Relaxed point defects in BaNb2O4 (Pbcm)

Each is one defect in a periodic cell, named by the atoms that it adds and removes. Nearby atoms may have rearranged, and its site needn't be the most stable one. Unless it was free, the lattice is the bulk crystal's, which may come from another functional.

One Ba vacancy (Ba15Nb32O64, charge -2), loosely relaxed in r2SCAN:
111
Lattice="0 0 -11.8137 10.2406 0 -5.9068 0 -13.2476 0" pbc="T T T"
O 10.189 -2.083 -17.684
O 7.778 -11.275 -16.247
Nb 9.451 -9.954 -16.246
O 7.709 -8.671 -16.247
Ba 9.169 -6.586 -16.247
Nb 6.894 -9.96 -14.767
Nb 8.467 -3.329 -14.775
O 10.188 -2.084 -14.809
O 5.159 -11.28 -14.731
O 10.186 -4.668 -14.746
Ba 9.377 -0.031 -13.64
O 2.594 -11.194 -13.3
O 7.749 -11.231 -13.293
Nb 4.327 -9.915 -13.291
Nb 9.448 -9.899 -13.297
O 2.666 -8.613 -13.293
O 7.768 -8.619 -13.297
Ba 6.169 -6.666 -13.307
O 7.63 -4.588 -13.285
Nb 5.919 -3.265 -13.294
O 7.619 -1.977 -13.306
Ba 3.948 -0.044 -13.146
O 5.184 -11.265 -11.84
O 0.07 -11.183 -11.822
Nb 1.776 -9.934 -11.8
Nb 6.9 -9.943 -11.819
O 0.055 -8.592 -11.785
O 5.184 -8.617 -11.791
O 5.075 -4.633 -11.849
O 10.179 -4.636 -11.838
Nb 3.342 -3.316 -11.809
Nb 8.472 -3.296 -11.825
O 5.07 -1.987 -11.776
O 10.183 -1.976 -11.822
Ba 6.249 -13.203 -10.339
O 2.632 -11.225 -10.339
O 7.785 -11.239 -10.339
Nb 4.319 -9.972 -10.339
Nb 9.448 -9.96 -10.339
O 7.722 -8.655 -10.34
O 2.613 -8.643 -10.34
Ba 4.089 -6.581 -10.339
Ba 9.179 -6.573 -10.34
O 2.469 -4.65 -10.34
O 7.592 -4.617 -10.34
Nb 0.809 -3.343 -10.341
Nb 5.92 -3.336 -10.341
O 2.507 -2.065 -10.34
O 7.644 -2.038 -10.339
O 0.07 -11.183 -8.856
Nb 1.776 -9.935 -8.879
Nb 6.901 -9.943 -8.86
O 0.054 -8.591 -8.893
O 5.185 -8.617 -8.888
Nb 3.34 -3.315 -8.872
Nb 8.472 -3.296 -8.855
O 5.069 -1.988 -8.903
O 10.183 -1.977 -8.858
O 5.184 -11.264 -8.839
O 5.074 -4.632 -8.831
O 10.18 -4.638 -8.842
Ba 3.948 -0.043 -7.534
O 2.593 -11.194 -7.379
O 7.751 -11.23 -7.388
Nb 4.326 -9.915 -7.387
Nb 9.449 -9.898 -7.381
O 2.665 -8.612 -7.386
O 7.768 -8.619 -7.383
Ba 1.059 -6.673 -7.386
Ba 6.168 -6.666 -7.372
O 2.53 -4.605 -7.376
O 7.631 -4.588 -7.394
Nb 0.792 -3.311 -7.393
Nb 5.92 -3.265 -7.387
O 2.45 -2.023 -7.385
O 7.62 -1.977 -7.373
Ba 9.378 -0.03 -7.038
O 0.053 -11.257 -5.954
O 5.16 -11.28 -5.949
Nb 6.894 -9.959 -5.912
Nb 1.768 -9.931 -5.91
O 0.054 -8.602 -5.876
O 5.178 -8.626 -5.877
O 10.186 -4.667 -5.934
O 5.062 -4.619 -5.936
Nb 3.344 -3.303 -5.911
Nb 8.467 -3.329 -5.905
O 5.048 -1.963 -5.901
Ba 0.958 -13.201 -4.432
Ba 6.118 -13.207 -4.434
O 2.635 -11.263 -4.433
Nb 4.32 -9.98 -4.432
O 2.607 -8.655 -4.433
Ba 4.065 -6.576 -4.434
O 2.463 -4.623 -4.434
O 7.553 -4.639 -4.433
Nb 0.79 -3.324 -4.434
Nb 5.906 -3.316 -4.433
O 2.503 -2.017 -4.433
O 7.642 -2.029 -4.433
Nb 1.769 -9.932 -2.956
O 0.054 -8.601 -2.989
O 5.178 -8.625 -2.988
Nb 3.345 -3.302 -2.957
O 5.049 -1.962 -2.965
O 0.053 -11.256 -2.911
O 5.062 -4.621 -2.931
Ba 1.06 -6.673 -1.479
O 2.53 -4.603 -1.49
Nb 0.791 -3.311 -1.475
O 2.45 -2.024 -1.483

One Nb vacancy (Ba16Nb31O64, charge +1), loosely relaxed in r2SCAN:
111
Lattice="0 0 -11.8137 10.2406 0 -5.9068 0 -13.2476 0" pbc="T T T"
O 7.772 -11.233 -16.245
Nb 9.454 -9.972 -16.245
O 7.748 -8.634 -16.245
Ba 9.292 -6.545 -16.247
O 7.722 -2.073 -16.245
Nb 6.899 -9.919 -14.773
O 5.174 -8.606 -14.793
O 5.186 -11.255 -14.746
Nb 8.485 -3.312 -14.675
O 10.068 -4.637 -14.574
O 10.082 -1.986 -14.625
O 2.602 -11.221 -13.31
O 7.712 -11.198 -13.301
Nb 4.326 -9.915 -13.293
Nb 9.449 -9.912 -13.294
O 2.655 -8.636 -13.279
O 7.782 -8.615 -13.283
Ba 6.177 -6.696 -13.281
O 7.604 -4.568 -13.273
Nb 5.905 -3.282 -13.307
O 7.581 -2.016 -13.28
Ba 4.037 -0.025 -13.29
Ba 9.153 -13.244 -13.223
O 2.46 -4.522 -13.202
O 2.418 -2.01 -13.207
O 5.176 -11.271 -11.854
Nb 1.768 -9.976 -11.811
Nb 6.889 -9.94 -11.814
O 0.074 -8.632 -11.788
O 5.165 -8.627 -11.78
O 5.068 -4.602 -11.839
O 10.186 -4.62 -11.814
Nb 8.456 -3.314 -11.787
O 5.118 -1.994 -11.814
O 10.182 -2.009 -11.766
Nb 3.418 -3.264 -11.746
Ba 6.139 -13.178 -10.337
O 2.627 -11.306 -10.338
O 7.776 -11.266 -10.338
Nb 4.312 -9.994 -10.338
Nb 9.444 -9.967 -10.337
O 2.595 -8.698 -10.338
O 7.716 -8.667 -10.338
Ba 4.029 -6.611 -10.34
Ba 9.187 -6.617 -10.339
O 7.582 -4.646 -10.34
O 2.613 -4.508 -10.343
Nb 5.948 -3.328 -10.339
O 7.644 -2.01 -10.339
O 2.826 -1.894 -10.343
Ba 1 -0.179 -10.341
Nb 1.768 -9.977 -8.865
Nb 6.889 -9.941 -8.862
O 0.073 -8.632 -8.888
O 5.165 -8.626 -8.896
O 10.185 -4.619 -8.865
Nb 3.418 -3.265 -8.934
Nb 8.456 -3.315 -8.89
O 5.112 -1.999 -8.861
O 10.18 -2.012 -8.911
O 0.046 -11.282 -8.835
O 5.176 -11.271 -8.822
O 5.063 -4.598 -8.837
Ba 9.152 -13.245 -7.458
O 2.462 -4.523 -7.476
O 2.422 -2.014 -7.47
O 2.602 -11.221 -7.366
O 7.712 -11.198 -7.375
Nb 4.326 -9.916 -7.382
Nb 9.449 -9.912 -7.381
O 2.655 -8.636 -7.397
O 7.782 -8.615 -7.392
Ba 1.067 -6.687 -7.378
Ba 6.179 -6.697 -7.395
O 7.603 -4.563 -7.402
Nb 0.699 -3.278 -7.366
Nb 5.904 -3.282 -7.371
O 7.58 -2.02 -7.396
Ba 4.037 -0.024 -7.386
O 10.068 -4.635 -6.107
O 10.083 -1.986 -6.054
Nb 8.483 -3.312 -6
O 0.062 -11.257 -5.929
O 5.186 -11.256 -5.929
Nb 1.775 -9.935 -5.906
Nb 6.899 -9.918 -5.903
O 0.057 -8.618 -5.879
O 5.174 -8.607 -5.883
O 5.055 -4.627 -5.934
Nb 3.329 -3.306 -5.939
O 5.058 -1.992 -5.872
Ba 1.084 -13.177 -4.43
Ba 6.216 -13.193 -4.429
O 2.664 -11.248 -4.431
Nb 4.332 -9.959 -4.431
O 2.604 -8.655 -4.432
Ba 4.076 -6.599 -4.432
O 2.479 -4.619 -4.431
O 7.674 -4.583 -4.433
Nb 0.811 -3.34 -4.433
Nb 5.94 -3.338 -4.433
O 2.524 -2.04 -4.431
Nb 1.775 -9.935 -2.956
O 0.057 -8.616 -2.983
O 5.057 -1.994 -2.991
O 0.062 -11.256 -2.933
O 5.055 -4.626 -2.93
Nb 3.33 -3.306 -2.927
Ba 1.068 -6.684 -1.485
Nb 0.703 -3.277 -1.495
O 0.046 -11.283 -0.028

One Nb vacancy (Ba16Nb31O64, charge -1, atomic moments summing to 1.7 μB), loosely relaxed in r2SCAN:
111
Lattice="0 0 -11.8137 10.2406 0 -5.9068 0 -13.2476 0" pbc="T T T"
O 7.764 -11.233 -16.244
Nb 9.45 -9.968 -16.244
O 7.745 -8.632 -16.244
Ba 9.293 -6.493 -16.245
Nb 6.896 -9.917 -14.771
O 5.171 -8.603 -14.791
O 5.18 -11.252 -14.745
Nb 8.497 -3.318 -14.734
O 10.087 -4.66 -14.589
O 10.097 -1.978 -14.643
O 2.602 -11.221 -13.31
O 7.711 -11.201 -13.299
Nb 4.322 -9.912 -13.29
Nb 9.446 -9.913 -13.294
O 2.647 -8.633 -13.278
O 7.777 -8.615 -13.283
Ba 6.18 -6.667 -13.283
O 7.617 -4.579 -13.283
Nb 5.917 -3.284 -13.303
O 7.584 -2.009 -13.286
Ba 4.045 -0.049 -13.273
O 2.495 -4.554 -13.241
Ba 9.161 -0.034 -13.239
O 5.174 -11.266 -11.849
Nb 1.763 -9.973 -11.81
Nb 6.886 -9.936 -11.813
O 0.069 -8.631 -11.788
O 5.163 -8.621 -11.781
O 5.071 -4.62 -11.842
O 10.193 -4.629 -11.82
Nb 3.386 -3.27 -11.76
Nb 8.466 -3.317 -11.803
O 5.12 -1.988 -11.814
O 10.187 -2.002 -11.774
Ba 6.144 -13.207 -10.338
O 2.622 -11.299 -10.338
O 7.77 -11.261 -10.337
Nb 4.308 -9.985 -10.337
Nb 9.441 -9.963 -10.337
O 2.591 -8.691 -10.337
O 7.716 -8.66 -10.338
Ba 4.014 -6.565 -10.34
Ba 9.191 -6.585 -10.341
O 7.585 -4.645 -10.342
O 2.585 -4.508 -10.342
Nb 5.941 -3.332 -10.34
O 7.65 -2.017 -10.341
O 2.819 -1.89 -10.341
Ba 0.994 -0.252 -10.338
Nb 1.764 -9.974 -8.865
Nb 6.886 -9.936 -8.861
O 0.069 -8.631 -8.886
O 5.162 -8.62 -8.894
O 10.192 -4.631 -8.862
Nb 3.378 -3.269 -8.912
Nb 8.464 -3.316 -8.878
O 5.116 -1.99 -8.866
O 10.185 -2.001 -8.908
O 0.043 -11.277 -8.837
O 5.175 -11.265 -8.827
O 5.067 -4.619 -8.838
O 2.602 -11.222 -7.366
O 7.711 -11.2 -7.376
Nb 4.322 -9.913 -7.383
Nb 9.446 -9.912 -7.38
O 2.648 -8.634 -7.397
O 7.777 -8.614 -7.391
Ba 6.179 -6.667 -7.392
Ba 1.059 -6.65 -7.385
O 2.5 -4.555 -7.431
O 7.617 -4.579 -7.4
Nb 0.746 -3.285 -7.399
Nb 5.915 -3.285 -7.379
O 2.443 -1.992 -7.418
O 7.582 -2.007 -7.396
Ba 4.048 -0.05 -7.405
Ba 9.161 -0.032 -7.44
O 10.086 -4.653 -6.093
O 10.097 -1.984 -6.036
O 0.058 -11.257 -5.927
O 5.18 -11.253 -5.93
Nb 1.771 -9.932 -5.907
Nb 6.896 -9.916 -5.903
O 0.054 -8.614 -5.881
O 5.171 -8.604 -5.883
O 5.06 -4.633 -5.937
Nb 3.34 -3.308 -5.924
Nb 8.493 -3.317 -5.946
O 5.064 -1.984 -5.877
Ba 1.075 -13.205 -4.432
Ba 6.199 -13.21 -4.43
O 2.657 -11.246 -4.43
Nb 4.326 -9.955 -4.43
O 2.602 -8.65 -4.431
Ba 4.076 -6.573 -4.432
O 2.474 -4.628 -4.43
O 7.613 -4.621 -4.434
Nb 0.808 -3.34 -4.434
Nb 5.928 -3.338 -4.432
O 2.526 -2.033 -4.43
O 7.674 -2.048 -4.432
Nb 1.771 -9.933 -2.954
O 0.054 -8.613 -2.98
O 5.062 -1.984 -2.987
O 0.058 -11.256 -2.934
O 5.059 -4.635 -2.927
Nb 3.338 -3.307 -2.935
Ba 1.057 -6.651 -1.478
Nb 0.738 -3.285 -1.471
O 2.438 -1.993 -1.438
O 0.043 -11.278 -0.024

One Nb vacancy (Ba16Nb31O64, charge -3), relaxed in r2SCAN:
111
Lattice="0 0 -11.8137 10.2406 0 -5.9068 0 -13.2476 0" pbc="T T T"
O 7.763 -11.236 -16.244
Nb 9.449 -9.966 -16.244
O 7.746 -8.633 -16.244
Ba 9.298 -6.447 -16.244
Nb 6.896 -9.918 -14.771
O 5.171 -8.603 -14.792
Nb 8.502 -3.323 -14.773
O 5.178 -11.252 -14.744
O 10.108 -1.975 -14.663
O 10.103 -4.681 -14.599
O 2.605 -11.222 -13.309
O 7.713 -11.204 -13.298
Nb 4.321 -9.912 -13.29
Nb 9.445 -9.915 -13.293
O 2.644 -8.632 -13.279
O 7.775 -8.616 -13.283
Ba 6.179 -6.645 -13.287
O 7.621 -4.592 -13.285
Nb 5.921 -3.285 -13.294
O 7.577 -1.995 -13.285
Ba 4.051 -0.072 -13.257
Ba 9.167 -0.065 -13.259
O 0.043 -11.274 -11.837
O 5.175 -11.262 -11.844
Nb 1.763 -9.972 -11.809
Nb 6.886 -9.935 -11.813
O 0.068 -8.633 -11.79
O 5.163 -8.618 -11.783
O 5.068 -4.641 -11.843
O 10.197 -4.638 -11.821
Nb 3.354 -3.268 -11.776
Nb 8.471 -3.319 -11.817
O 5.121 -1.974 -11.81
O 10.186 -1.988 -11.773
Ba 6.163 -13.23 -10.339
O 2.622 -11.294 -10.339
O 7.77 -11.257 -10.337
Nb 4.308 -9.978 -10.337
Nb 9.443 -9.962 -10.337
O 2.592 -8.687 -10.338
O 7.719 -8.658 -10.338
Ba 9.189 -6.564 -10.339
Ba 3.99 -6.52 -10.341
O 7.586 -4.644 -10.346
O 2.543 -4.494 -10.339
Nb 5.93 -3.335 -10.341
O 7.653 -2.025 -10.344
O 2.814 -1.876 -10.337
Ba 0.986 -0.311 -10.343
Nb 1.764 -9.973 -8.866
Nb 6.886 -9.935 -8.861
O 0.069 -8.633 -8.884
O 5.163 -8.617 -8.892
O 10.195 -4.644 -8.861
Nb 3.352 -3.267 -8.894
Nb 8.47 -3.316 -8.866
O 5.124 -1.978 -8.869
O 10.184 -1.983 -8.908
O 0.043 -11.274 -8.84
O 5.176 -11.261 -8.833
O 5.067 -4.641 -8.838
O 2.605 -11.224 -7.367
O 7.714 -11.203 -7.378
Nb 4.321 -9.914 -7.384
Nb 9.446 -9.914 -7.38
O 2.644 -8.635 -7.396
O 7.774 -8.616 -7.391
Ba 1.053 -6.619 -7.386
Ba 6.177 -6.645 -7.388
O 2.526 -4.575 -7.398
O 7.625 -4.598 -7.404
Nb 0.777 -3.289 -7.415
Nb 5.922 -3.288 -7.386
O 2.449 -1.973 -7.377
O 7.572 -1.988 -7.401
Ba 4.055 -0.074 -7.423
Ba 9.168 -0.063 -7.419
O 10.098 -4.672 -6.082
O 10.106 -1.983 -6.016
O 0.057 -11.259 -5.928
O 5.179 -11.253 -5.931
Nb 1.771 -9.934 -5.908
Nb 6.896 -9.918 -5.903
O 0.055 -8.615 -5.883
O 5.17 -8.606 -5.883
O 5.06 -4.637 -5.937
Nb 3.344 -3.304 -5.917
Nb 8.497 -3.321 -5.912
O 5.067 -1.975 -5.88
Ba 1.076 -13.225 -4.433
Ba 6.186 -13.225 -4.432
O 2.655 -11.246 -4.43
Nb 4.326 -9.955 -4.43
O 2.604 -8.649 -4.432
Ba 4.071 -6.551 -4.431
O 2.469 -4.629 -4.428
O 7.562 -4.649 -4.433
Nb 0.798 -3.336 -4.432
Nb 5.924 -3.337 -4.431
O 2.525 -2.028 -4.428
O 7.643 -2.033 -4.431
Nb 1.77 -9.933 -2.954
O 0.054 -8.613 -2.98
O 5.064 -1.974 -2.984
O 0.058 -11.257 -2.935
O 5.058 -4.639 -2.923
Nb 3.342 -3.304 -2.938
Ba 1.05 -6.62 -1.477
O 2.52 -4.575 -1.457
Nb 0.768 -3.288 -1.454
O 2.446 -1.973 -1.476

One Nb vacancy (Ba16Nb31O64, charge -2, atomic moments summing to 0.8 μB), loosely relaxed in r2SCAN:
111
Lattice="0 0 -11.8137 10.2406 0 -5.9068 0 -13.2476 0" pbc="T T T"
O 7.762 -11.234 -16.244
Nb 9.449 -9.968 -16.243
O 7.745 -8.634 -16.245
Ba 9.295 -6.476 -16.244
Nb 6.895 -9.917 -14.771
O 5.17 -8.602 -14.791
O 5.179 -11.251 -14.746
Nb 8.5 -3.319 -14.747
O 10.084 -4.687 -14.583
O 10.089 -1.955 -14.641
O 2.603 -11.222 -13.31
O 7.71 -11.2 -13.299
Nb 4.321 -9.912 -13.29
Nb 9.445 -9.913 -13.293
O 2.645 -8.633 -13.277
O 7.775 -8.614 -13.283
Ba 6.181 -6.655 -13.282
O 7.622 -4.582 -13.282
Nb 5.918 -3.285 -13.298
O 7.583 -2.004 -13.283
Ba 4.051 -0.058 -13.267
Ba 9.159 -0.043 -13.235
O 5.175 -11.264 -11.846
Nb 1.763 -9.974 -11.809
Nb 6.885 -9.935 -11.813
O 0.068 -8.634 -11.788
O 5.162 -8.619 -11.782
O 5.068 -4.632 -11.843
O 10.194 -4.632 -11.821
Nb 3.354 -3.271 -11.773
Nb 8.468 -3.317 -11.805
O 5.116 -1.98 -11.812
O 10.186 -1.995 -11.771
Ba 6.152 -13.218 -10.337
O 2.622 -11.296 -10.337
O 7.77 -11.259 -10.337
Nb 4.309 -9.981 -10.337
Nb 9.442 -9.962 -10.337
O 2.591 -8.691 -10.337
O 7.717 -8.658 -10.337
Ba 9.191 -6.574 -10.341
Ba 4.001 -6.546 -10.341
O 7.586 -4.646 -10.341
O 2.564 -4.52 -10.335
Nb 5.934 -3.335 -10.342
O 7.65 -2.019 -10.34
O 2.803 -1.884 -10.337
Ba 0.986 -0.275 -10.335
Nb 1.763 -9.975 -8.865
Nb 6.886 -9.936 -8.861
O 0.068 -8.633 -8.885
O 5.162 -8.619 -8.892
O 10.196 -4.638 -8.859
Nb 3.358 -3.27 -8.914
Nb 8.47 -3.316 -8.874
O 5.117 -1.984 -8.87
O 10.188 -1.99 -8.909
O 0.041 -11.275 -8.836
O 5.175 -11.264 -8.83
O 5.067 -4.63 -8.839
O 2.602 -11.223 -7.365
O 7.711 -11.203 -7.377
Nb 4.321 -9.914 -7.384
Nb 9.445 -9.914 -7.38
O 2.646 -8.636 -7.397
O 7.775 -8.616 -7.391
Ba 6.18 -6.657 -7.395
Ba 1.056 -6.639 -7.387
O 2.508 -4.564 -7.415
O 7.623 -4.585 -7.402
Nb 0.76 -3.283 -7.406
Nb 5.919 -3.286 -7.383
O 2.444 -1.983 -7.398
O 7.583 -2.002 -7.398
Ba 4.049 -0.061 -7.413
Ba 9.166 -0.045 -7.436
O 10.092 -4.667 -6.08
O 10.095 -1.971 -6.024
O 0.058 -11.256 -5.926
O 5.179 -11.254 -5.93
Nb 1.77 -9.932 -5.907
Nb 6.895 -9.918 -5.903
O 0.054 -8.614 -5.881
O 5.17 -8.604 -5.884
O 5.064 -4.636 -5.939
Nb 3.345 -3.307 -5.923
Nb 8.505 -3.319 -5.935
O 5.068 -1.979 -5.88
Ba 1.078 -13.215 -4.432
Ba 6.196 -13.217 -4.432
O 2.656 -11.245 -4.43
Nb 4.326 -9.954 -4.43
O 2.603 -8.648 -4.431
Ba 4.076 -6.564 -4.431
O 2.473 -4.632 -4.435
O 7.599 -4.629 -4.432
Nb 0.805 -3.339 -4.433
Nb 5.931 -3.337 -4.434
O 2.528 -2.03 -4.435
O 7.666 -2.042 -4.432
Nb 1.77 -9.932 -2.953
O 0.053 -8.613 -2.979
O 5.069 -1.979 -2.988
O 0.058 -11.256 -2.935
O 5.065 -4.638 -2.928
Nb 3.346 -3.306 -2.947
Ba 1.052 -6.636 -1.472
O 2.514 -4.569 -1.456
Nb 0.765 -3.283 -1.458
O 2.449 -1.981 -1.474
O 0.042 -11.276 -0.024

One O vacancy (Ba16Nb32O63, charge -2), loosely relaxed in r2SCAN:
111
Lattice="0 0 -11.8137 10.2406 0 -5.9068 0 -13.2476 0" pbc="T T T"
O 7.771 -11.261 -16.242
Nb 9.445 -9.98 -16.242
O 7.734 -8.674 -16.245
Ba 9.206 -6.576 -16.235
Nb 6.894 -9.936 -14.763
O 5.177 -8.611 -14.786
Nb 8.461 -3.3 -14.772
O 10.196 -1.994 -14.799
O 5.177 -11.258 -14.737
O 10.146 -4.63 -14.731
O 2.603 -11.223 -13.299
O 7.719 -11.219 -13.287
Nb 4.324 -9.912 -13.285
Nb 9.444 -9.92 -13.286
O 2.651 -8.628 -13.282
O 7.775 -8.621 -13.288
O 7.636 -4.582 -13.292
Nb 5.917 -3.278 -13.296
O 7.585 -1.982 -13.292
Ba 4.061 -0.054 -13.287
Ba 9.191 -0.054 -13.295
Ba 6.169 -6.652 -13.237
O 10.193 -4.629 -11.852
O 5.176 -11.262 -11.841
Nb 1.772 -9.957 -11.812
Nb 6.89 -9.933 -11.81
O 0.055 -8.64 -11.784
O 5.162 -8.618 -11.781
O 5.05 -4.623 -11.84
Nb 3.369 -3.298 -11.798
Nb 8.477 -3.306 -11.821
O 5.081 -1.963 -11.788
O 10.193 -1.984 -11.794
Ba 1.054 -13.241 -10.339
Ba 6.186 -13.208 -10.34
O 2.66 -11.279 -10.336
O 7.778 -11.251 -10.336
Nb 4.322 -9.97 -10.335
Nb 9.447 -9.965 -10.334
O 2.604 -8.706 -10.336
O 7.733 -8.662 -10.339
Ba 9.21 -6.577 -10.345
Ba 3.876 -6.5 -10.345
O 7.597 -4.624 -10.347
Nb 0.8 -3.387 -10.349
Nb 5.921 -3.332 -10.341
O 2.517 -2.038 -10.341
O 7.653 -2.027 -10.344
Nb 1.772 -9.959 -8.858
Nb 6.891 -9.933 -8.861
O 0.054 -8.64 -8.884
O 5.161 -8.616 -8.891
Nb 3.377 -3.288 -8.884
Nb 8.471 -3.308 -8.87
O 5.086 -1.961 -8.895
O 10.188 -1.989 -8.892
O 0.053 -11.277 -8.83
O 5.178 -11.261 -8.834
O 5.049 -4.622 -8.845
O 10.19 -4.632 -8.839
O 2.604 -11.227 -7.376
O 7.721 -11.218 -7.389
Nb 4.325 -9.914 -7.384
Nb 9.444 -9.916 -7.382
O 2.65 -8.634 -7.386
O 7.773 -8.621 -7.382
Ba 6.162 -6.654 -7.433
Ba 1.073 -6.648 -7.432
O 2.542 -4.577 -7.408
O 7.633 -4.582 -7.394
Nb 0.803 -3.286 -7.407
Nb 5.917 -3.277 -7.391
O 2.445 -1.972 -7.385
O 7.585 -1.983 -7.394
Ba 4.068 -0.055 -7.392
Ba 9.189 -0.054 -7.388
O 10.14 -4.627 -5.961
O 0.057 -11.268 -5.931
O 5.177 -11.262 -5.935
Nb 1.774 -9.94 -5.905
Nb 6.894 -9.938 -5.907
O 0.059 -8.624 -5.887
O 5.179 -8.616 -5.885
O 5.062 -4.624 -5.941
Nb 3.351 -3.301 -5.917
Nb 8.46 -3.302 -5.914
O 5.068 -1.975 -5.881
O 10.19 -1.995 -5.884
Ba 1.06 -13.211 -4.43
Ba 6.171 -13.206 -4.427
O 2.659 -11.255 -4.428
Nb 4.328 -9.962 -4.427
O 2.611 -8.662 -4.432
Ba 4.08 -6.57 -4.432
O 2.472 -4.62 -4.436
O 7.58 -4.615 -4.44
Nb 0.801 -3.338 -4.438
Nb 5.913 -3.329 -4.436
O 2.518 -2.029 -4.434
O 7.637 -2.022 -4.434
Nb 1.774 -9.936 -2.951
O 0.057 -8.616 -2.973
Nb 3.348 -3.301 -2.951
O 5.066 -1.975 -2.985
O 0.058 -11.263 -2.927
O 5.061 -4.627 -2.929
O 2.534 -4.58 -1.465
Nb 0.796 -3.286 -1.471
O 2.44 -1.971 -1.484
Ba 1.061 -6.65 -1.426
O 0.054 -11.277 -0.03

One O vacancy (Ba16Nb32O63, charge -1, atomic moments summing to 0.5 μB), loosely relaxed in r2SCAN:
111
Lattice="0 0 -11.8137 10.2406 0 -5.9068 0 -13.2476 0" pbc="T T T"
O 10.197 -1.996 -17.692
O 7.771 -11.261 -16.243
Nb 9.446 -9.981 -16.243
O 7.733 -8.672 -16.244
Ba 9.212 -6.582 -16.237
Nb 6.894 -9.938 -14.765
O 5.178 -8.611 -14.788
Nb 8.465 -3.3 -14.773
O 10.199 -1.995 -14.806
O 5.176 -11.256 -14.739
O 10.16 -4.624 -14.734
O 2.604 -11.221 -13.299
O 7.718 -11.218 -13.286
Nb 4.325 -9.91 -13.286
Nb 9.444 -9.92 -13.287
O 2.651 -8.627 -13.283
O 7.775 -8.621 -13.29
O 7.638 -4.584 -13.294
Nb 5.916 -3.277 -13.296
O 7.588 -1.986 -13.292
Ba 9.192 -0.052 -13.294
Ba 4.068 -0.049 -13.291
Ba 6.17 -6.657 -13.247
O 5.178 -11.26 -11.841
Nb 1.772 -9.958 -11.814
Nb 6.89 -9.932 -11.811
O 0.054 -8.642 -11.785
O 5.16 -8.612 -11.778
O 5.046 -4.624 -11.843
O 10.19 -4.631 -11.849
Nb 3.363 -3.288 -11.804
Nb 8.471 -3.309 -11.819
O 5.078 -1.967 -11.786
O 10.188 -1.987 -11.79
Ba 3.862 -6.508 -10.35
Ba 1.055 -13.228 -10.34
Ba 6.187 -13.205 -10.339
O 2.661 -11.278 -10.337
O 7.777 -11.249 -10.336
Nb 4.323 -9.97 -10.336
Nb 9.447 -9.963 -10.336
O 2.6 -8.705 -10.336
O 7.729 -8.658 -10.338
Ba 9.212 -6.579 -10.344
O 7.593 -4.629 -10.343
Nb 0.814 -3.38 -10.343
Nb 5.915 -3.337 -10.342
O 2.519 -2.026 -10.342
O 7.646 -2.034 -10.341
Nb 1.772 -9.96 -8.859
Nb 6.89 -9.932 -8.863
O 0.054 -8.642 -8.885
O 5.16 -8.609 -8.897
Nb 3.362 -3.29 -8.881
Nb 8.47 -3.311 -8.866
O 5.077 -1.971 -8.897
O 10.186 -1.991 -8.892
O 0.052 -11.277 -8.829
O 5.179 -11.259 -8.834
O 5.043 -4.626 -8.843
O 10.19 -4.633 -8.835
O 2.605 -11.223 -7.375
O 7.719 -11.217 -7.389
Nb 4.325 -9.911 -7.386
Nb 9.443 -9.917 -7.384
O 2.65 -8.631 -7.388
O 7.774 -8.62 -7.383
Ba 1.065 -6.654 -7.433
Ba 6.164 -6.659 -7.428
O 2.534 -4.576 -7.407
O 7.635 -4.585 -7.39
Nb 0.799 -3.284 -7.398
Nb 5.915 -3.279 -7.389
O 2.452 -1.975 -7.387
O 7.586 -1.987 -7.392
Ba 9.19 -0.052 -7.386
Ba 4.07 -0.05 -7.389
O 0.057 -11.265 -5.931
O 5.176 -11.258 -5.936
Nb 1.774 -9.939 -5.905
Nb 6.894 -9.937 -5.907
O 0.058 -8.621 -5.887
O 5.179 -8.612 -5.885
O 5.064 -4.627 -5.94
O 10.161 -4.623 -5.948
Nb 3.35 -3.303 -5.915
Nb 8.464 -3.304 -5.912
O 5.067 -1.979 -5.881
Ba 1.063 -13.208 -4.429
Ba 6.169 -13.204 -4.43
O 2.659 -11.253 -4.429
Nb 4.329 -9.96 -4.429
O 2.608 -8.659 -4.431
Ba 4.078 -6.572 -4.43
O 2.471 -4.624 -4.436
O 7.586 -4.617 -4.437
Nb 0.8 -3.338 -4.435
Nb 5.916 -3.332 -4.436
O 2.518 -2.03 -4.434
O 7.639 -2.023 -4.436
Nb 1.774 -9.937 -2.953
O 0.057 -8.616 -2.975
Nb 3.349 -3.302 -2.954
O 5.067 -1.979 -2.987
O 0.057 -11.262 -2.928
O 5.065 -4.627 -2.929
O 2.534 -4.577 -1.461
Nb 0.798 -3.286 -1.473
O 2.449 -1.974 -1.483
Ba 1.058 -6.655 -1.429
O 0.052 -11.276 -0.032
